Relaxed point defects in HfTaN2 (P63/mmc)

Each is one defect in a periodic cell, named by the atoms that it adds and removes. Nearby atoms may have rearranged, and its site needn't be the most stable one. Unless it was free, the lattice is the bulk crystal's, which may come from another functional.

One interstitial H atom (HHf14N28Ta14), relaxed in r2SCAN with the lattice free:
57
Lattice="6.1153 5.296 0 1.5288 -7.944 0 0 0 -10.981" pbc="T T T"
Hf 3.067 -5.335 -10.954
Hf 1.525 -2.593 -10.977
Hf 4.587 -2.65 -10.979
Hf 0.028 0.024 -10.954
Hf 3.022 0.008 -10.954
Hf 6.167 -0.027 -10.977
Hf 4.54 2.614 -10.977
N 1.538 -4.401 -9.574
N 4.578 -4.41 -9.554
N 3.067 -1.762 -9.554
N 6.115 -1.778 -9.554
N 4.595 0.866 -9.574
N 6.099 3.529 -9.574
N 1.529 0.881 -9.377
Ta 1.523 -6.176 -8.18
Ta 3.058 -3.526 -8.227
Ta 6.11 -3.537 -8.227
Ta 1.529 -0.892 -8.18
Ta 4.593 -0.888 -8.227
Ta 3.065 1.766 -8.18
Ta 6.116 1.763 -8.224
N 1.524 -4.414 -6.886
N 4.586 -4.417 -6.875
N 3.057 -1.766 -6.875
N 6.118 -1.767 -6.875
N 4.591 0.884 -6.886
N 6.117 3.524 -6.886
N 1.529 0.881 -6.798
Hf 3.051 -5.266 -5.477
Hf 1.534 -2.664 -5.482
Hf 4.587 -2.65 -5.481
Hf 3.089 -0.012 -5.477
Hf 6.101 0.001 -5.482
Hf 4.597 2.657 -5.482
Hf 6.091 5.272 -5.477
N 1.534 -6.187 -4.126
N 3.058 -3.53 -4.069
N 6.113 -3.534 -4.069
N 1.532 -0.878 -4.126
N 4.589 -0.886 -4.069
N 3.05 1.762 -4.126
N 6.116 1.763 -4.08
Ta 4.597 -4.41 -2.757
Ta 3.057 -1.779 -2.757
Ta 6.106 -1.761 -2.757
Ta 1.529 0.881 -2.779
Ta 1.522 -4.411 -2.749
Ta 4.594 0.885 -2.749
Ta 6.115 3.52 -2.749
N 1.473 -6.148 -1.483
N 1.529 -0.95 -1.483
N 3.114 1.796 -1.483
N 3.052 -3.552 -1.37
N 6.135 -3.528 -1.37
N 4.573 -0.87 -1.37
N 6.116 1.763 -1.378
H 1.529 0.881 -0.48
